Relaxed surfaces of NbZrTiN4 (P2/m)

Miller indices refer to the conventional cell with roughly a = 5.4 Å, b = 3.1 Å, c = 5.4 Å, beta = 109.4°. A slab's termination, or an adsorbate's site, needn't be the most stable one. Unless it was free, the lattice is the bulk crystal's, which may come from another functional.

A (31-1) slab (28 N, 7 Nb, 7 Ti and 7 Zr atoms), relaxed in r2SCAN:
49
Lattice="6.2952 0 0 -0.2938 8.8135 0 0 0 24.0946" pbc="T T F"
N 4.57 4.196 7.537
N 4.706 0.238 7.6
Nb 4.566 2.185 7.617
N 1.378 4.718 7.592
N 1.483 8.545 7.636
Ti 1.459 6.643 7.788
Nb 6.089 4.439 8.705
Zr 0.122 0.119 8.828
Ti 3.203 0.01 8.892
N 6.055 2.319 8.857
N 3.249 2.126 8.97
Zr 2.886 4.291 9.049
N -0.099 6.642 9.007
N 2.917 6.622 9.053
N 4.769 0.05 10.509
N 4.688 4.399 10.456
N 1.275 4.56 10.459
N 1.409 8.787 10.517
Ti 4.735 2.33 10.635
Nb 1.423 6.534 10.626
Zr 4.519 6.551 10.611
Zr 0.072 0.086 12.047
Nb 3.22 0.086 12.047
N 3.28 2.174 12.028
N -0.038 2.335 11.992
Ti -0.075 4.492 12.047
N -0.111 6.649 12.102
N 2.866 6.811 12.066
Zr 1.627 2.434 13.483
Nb 4.723 2.451 13.469
Ti 1.411 6.655 13.46
N 1.67 0.121 13.586
N 4.737 0.198 13.577
N 4.871 4.425 13.636
N 1.458 4.586 13.638
N 3.229 2.363 15.042
Zr 3.26 4.694 15.046
N -0.05 2.343 15.088
N 2.897 6.859 15.124
Ti 3.237 0.161 15.203
N 0.091 6.666 15.237
Zr 0.023 0.052 15.266
Nb 0.057 4.546 15.39
Ti 4.687 2.342 16.307
N 4.663 0.44 16.458
N 4.768 4.266 16.503
Nb 1.58 6.8 16.477
N 1.44 8.747 16.494
N 1.576 4.789 16.558

A (10-1) slab (32 N, 8 Nb, 8 Ti and 8 Zr atoms), relaxed in r2SCAN:
56
Lattice="3.1101 0 0 0 12.5018 0 0 0 32.329" pbc="T T F"
Nb 0 3.185 7.502
N 1.555 4.503 7.472
N 1.555 1.793 7.598
Ti 1.555 1.599 9.464
N 0 3.215 9.459
Zr 1.555 4.919 9.532
N 0 0.14 9.703
N 0 6.52 9.734
N 0 9.443 9.672
Zr 1.555 10.976 9.923
Ti 1.555 8.057 9.952
N 1.555 1.69 11.743
Nb 0 0.436 11.831
N 1.555 5.083 11.832
N 1.555 7.884 11.796
Nb 0 6.335 11.903
N 1.555 11.393 11.906
N 0 0.352 13.909
N 0 6.574 13.947
Ti 1.555 11.331 13.937
Zr 1.555 8.217 14.01
N 0 9.836 14.008
Zr 1.555 1.968 14.075
N 0 3.584 14.104
Ti 1.555 5.062 14.151
N 1.555 5.058 16.129
Nb 0 9.96 16.111
N 1.555 11.328 16.061
Nb 0 3.603 16.218
N 1.555 8.505 16.2
N 1.555 2.235 16.268
Ti 1.555 8.501 18.178
N 0 9.979 18.225
N 0 3.727 18.321
Zr 1.555 5.346 18.319
Zr 1.555 11.594 18.254
N 0 0.709 18.42
Ti 1.555 2.232 18.392
N 0 6.989 18.382
N 1.555 2.17 20.423
Nb 0 7.227 20.426
Nb 0 0.625 20.498
N 1.555 5.679 20.533
N 1.555 8.48 20.497
N 1.555 11.872 20.586
Zr 1.555 2.587 22.406
Ti 1.555 5.506 22.377
N 0 0.921 22.626
N 0 7.043 22.595
N 0 4.12 22.657
Zr 1.555 8.644 22.796
N 0 10.348 22.87
Ti 1.555 11.963 22.865
N 1.555 11.77 24.731
Nb 0 10.378 24.827
N 1.555 9.06 24.857

A (211) slab (56 N, 14 Nb, 14 Ti and 14 Zr atoms), relaxed in r2SCAN:
98
Lattice="8.0828 0 0 2.6186 12.3151 0 0 0 26.7479" pbc="T T F"
Ti 6.119 1.956 7.703
N 5.201 3.537 7.834
N 4.668 0.862 7.977
N 5.641 6.852 7.988
N 6.313 10.12 7.974
N 1.764 1.562 8.374
Nb 4.934 8.695 8.368
Nb 3.475 2.55 8.498
Zr 3.901 5.818 8.498
N 3.066 7.691 8.47
Zr 5.198 11.839 8.574
N 2.427 4.23 8.907
N 3.71 10.371 8.907
Ti 0.812 3.101 9.336
Ti 2.211 9.158 9.321
N 6.942 1.872 9.467
N 7.633 4.686 9.629
N 8.366 8.068 9.63
Nb 7.364 9.769 9.688
N 8.963 10.921 9.653
Zr 6.696 6.669 9.753
Zr 5.225 0.488 10.102
Nb 5.949 3.65 10.114
N 5.575 8.589 10.154
N 4.137 2.464 10.308
N 4.793 5.357 10.366
N 6.088 11.493 10.46
Ti 3.027 4.161 10.945
Ti 4.391 10.298 10.937
N 1.303 2.912 11.22
N 2.64 9.05 11.227
N 1.896 5.819 11.403
N 3.268 11.955 11.372
Zr 7.667 1.539 11.72
Nb 9.577 10.822 11.723
Nb 8.283 4.714 11.807
Zr 8.867 7.781 11.763
N 7.852 9.708 11.906
N 6.553 3.521 11.951
N 7.174 6.423 12.085
N 5.891 0.248 12.187
Ti 6.738 11.273 12.435
Ti 5.455 5.299 12.573
N 3.709 4.014 12.908
N 5.023 10.106 12.895
N 3.017 0.719 13.068
N 4.316 6.897 13.065
Zr 1.942 2.655 13.374
Nb 2.603 5.75 13.363
Zr 3.251 8.812 13.374
Nb 3.9 11.875 13.385
N 8.95 4.591 13.68
N 10.269 10.728 13.683
N 8.258 1.295 13.84
N 9.562 7.519 13.853
Ti 6.512 0.011 14.175
Ti 7.848 6.352 14.313
N 6.075 5.061 14.561
N 7.411 11.202 14.663
N 5.414 1.789 14.797
N 6.734 7.917 14.842
Nb 3.684 0.596 14.941
Zr 4.3 3.771 15.028
Nb 5.008 6.803 15.025
Zr 5.719 9.844 14.985
N 4.606 11.806 15.345
N 3.235 5.67 15.376
N 2.581 2.398 15.528
N 3.863 8.575 15.521
Ti 0.857 1.149 15.803
Ti 2.112 7.327 15.811
N 8.497 6.132 16.288
N 7.829 2.846 16.44
N 9.792 12.268 16.382
Nb 6.018 1.659 16.634
Zr 6.742 4.821 16.646
N 9.011 9.036 16.594
Zr 7.89 10.956 16.995
N 4.334 0.623 17.119
N 5.623 6.704 17.095
Nb 7.222 7.856 17.06
N 6.219 9.557 17.118
N 5.025 3.438 17.281
Ti 3.072 2.209 17.412
Ti 4.292 8.467 17.427
N 1.457 1.08 17.841
N 2.793 7.254 17.841
Nb 8.492 2.759 18.25
Zr 1.304 5.786 18.174
Zr 2.602 11.807 18.25
N 3.436 9.934 18.277
N 2.12 3.748 18.374
Nb 9.652 8.93 18.38
N 7.299 4.448 18.771
N 8.272 7.505 18.774
N 8.944 10.773 18.76
N 6.766 1.773 18.914
Ti 5.848 3.354 19.045

A (100) slab (24 N, 6 Nb, 6 Ti and 6 Zr atoms), relaxed in r2SCAN:
42
Lattice="5.4733 0 0 0 6.2202 0 0 0 29.7208" pbc="T T F"
Ti 2.157 1.555 7.849
N 3.889 1.555 8.386
N 4.517 4.665 8.838
N 1.64 0.168 8.935
N 1.64 2.942 8.935
Nb 3.63 3.171 9.764
Nb 3.63 6.159 9.764
Zr 0.867 4.665 10.037
Zr 1.013 1.555 10.587
N 2.779 4.665 10.947
N 2.928 1.555 11.081
N 5.184 3.146 11.192
N 5.184 6.185 11.192
Ti 4.344 4.665 12.416
Ti 4.253 1.555 12.481
N 3.429 0.002 13.611
N 3.429 3.108 13.611
N 0.473 1.555 13.691
N 0.47 4.665 13.69
Zr 2.385 4.665 14.824
Nb 5.138 0 14.86
Zr 2.418 1.555 14.897
Nb 5.138 3.11 14.86
N 4.333 1.555 16.031
N 4.329 4.665 16.03
N 1.374 3.112 16.11
N 1.374 6.218 16.11
Ti 0.55 4.665 17.24
Ti 0.459 1.555 17.305
N 5.092 0.036 18.529
N 5.092 3.075 18.529
N 1.874 4.665 18.64
N 2.023 1.555 18.774
Zr 3.79 4.665 19.134
Zr 3.935 1.555 19.684
Nb 1.173 0.061 19.957
Nb 1.173 3.049 19.957
N 3.163 3.278 20.786
N 3.163 6.052 20.786
N 0.286 1.555 20.883
N 0.914 4.665 21.335
Ti 2.646 4.665 21.872
